Relaxed surfaces of MnCN2 (R-3m)

Miller indices refer to the conventional cell with roughly a = 3.3 Å, c = 14.3 Å. A slab's termination, or an adsorbate's site, needn't be the most stable one. Unless it was free, the lattice is the bulk crystal's, which may come from another functional.

A (01-12) slab (8 C, 8 Mn and 16 N atoms), relaxed in r2SCAN:
32
Lattice="3.3248 0 0 0 10.2642 0 0 0 23.2102" pbc="T T F"
N 1.662 1.455 7.326
N 1.662 6.588 7.326
C 1.662 2.638 7.613
C 1.662 7.771 7.613
Mn 0 0.141 7.714
Mn 0 5.274 7.714
N 1.662 3.835 7.942
N 1.662 8.967 7.942
N 0 0.332 9.907
N 0 5.465 9.907
Mn 1.662 4.045 10.25
Mn 1.662 9.178 10.25
C 0 1.495 10.302
C 0 6.627 10.302
N 0 2.657 10.694
N 0 7.789 10.694
N 1.662 4.377 12.516
N 1.662 9.509 12.516
C 1.662 0.406 12.908
C 1.662 5.539 12.908
Mn 0 2.988 12.96
Mn 0 8.12 12.96
N 1.662 1.569 13.303
N 1.662 6.701 13.303
N 0 3.199 15.268
N 0 8.331 15.268
Mn 1.662 1.76 15.496
Mn 1.662 6.892 15.496
C 0 4.395 15.597
C 0 9.527 15.597
N 0 0.446 15.884
N 0 5.578 15.884

A (11-20) slab (14 C, 14 Mn and 28 N atoms), relaxed in r2SCAN:
56
Lattice="5.7586 0 0 -1.9195 9.5192 0 0 0 24.2543" pbc="T T F"
C 0.96 2.38 7.145
C 2.879 7.139 7.145
N 1.243 1.186 7.174
N 0.676 3.574 7.174
N 3.163 5.945 7.174
N 2.596 8.334 7.174
Mn 2.879 0 7.327
Mn -0.96 4.76 7.327
Mn 0 0 8.681
Mn 1.92 4.76 8.681
N 3.914 1.156 8.825
C 3.839 2.38 8.824
N 3.764 3.603 8.825
N 0.075 5.916 8.825
C 0 7.139 8.824
N -0.075 8.363 8.825
Mn 2.879 0 10.499
N 0.98 1.15 10.458
C 0.96 2.38 10.459
N 0.94 3.609 10.458
Mn -0.96 4.76 10.499
N 2.899 5.91 10.458
C 2.879 7.139 10.459
N 2.859 8.369 10.458
Mn 0 0 12.127
N 3.845 1.152 12.127
C 3.839 2.38 12.127
N 3.833 3.607 12.127
Mn 1.92 4.76 12.127
N 0.006 5.912 12.127
C 0 7.139 12.127
N -0.006 8.367 12.127
Mn 2.879 0 13.755
N 0.98 1.15 13.796
C 0.96 2.38 13.795
N 0.94 3.609 13.796
Mn -0.96 4.76 13.755
N 2.899 5.91 13.796
C 2.879 7.139 13.795
N 2.859 8.369 13.796
N 3.914 1.156 15.429
C 3.839 2.38 15.43
N 3.764 3.603 15.429
N 0.075 5.916 15.429
C 0 7.139 15.43
N -0.075 8.363 15.429
Mn 0 0 15.573
Mn 1.92 4.76 15.573
Mn 2.879 0 16.927
Mn -0.96 4.76 16.927
N 1.243 1.186 17.081
C 0.96 2.38 17.109
N 0.676 3.574 17.081
N 3.163 5.945 17.081
C 2.879 7.139 17.109
N 2.596 8.334 17.081
